Relaxed structures from a DFT study of a free-standing 1.95 nm thick (001) film of MoSi2 (I4/mmm); 15 atomic layers, both faces Si-terminated and cut 1.29 Å above the next Mo layer

They can include metastable forms, forms that only their symmetry keeps from distorting, and reference structures, such as a clean host or a free molecule. Many lattices were held, and may come from another functional.

A film (5 Mo and 10 Si atoms), relaxed in PBEsol:
15
Lattice="3.2033 0 0 0 3.2033 0 0 0 33.2" pbc="T T F"
Si 0 0 7.585
Mo 1.602 1.602 8.813
Si 0 0 10.083
Si 1.602 1.602 11.378
Mo 0 0 12.69
Si 1.602 1.602 13.972
Si 0 0 15.309
Mo 1.602 1.602 16.6
Si 0 0 17.891
Si 1.602 1.602 19.228
Mo 0 0 20.51
Si 1.602 1.602 21.822
Si 0 0 23.117
Mo 1.602 1.602 24.387
Si 0 0 25.615

A film (5 Mo and 10 Si atoms), relaxed in r2SCAN:
15
Lattice="3.2033 0 0 0 3.2033 0 0 0 33.2" pbc="T T F"
Si 0 0 7.588
Mo 1.602 1.602 8.808
Si 0 0 10.084
Si 1.602 1.602 11.382
Mo 0 0 12.688
Si 1.602 1.602 13.97
Si 0 0 15.312
Mo 1.602 1.602 16.6
Si 0 0 17.888
Si 1.602 1.602 19.23
Mo 0 0 20.512
Si 1.602 1.602 21.818
Si 0 0 23.116
Mo 1.602 1.602 24.392
Si 0 0 25.612
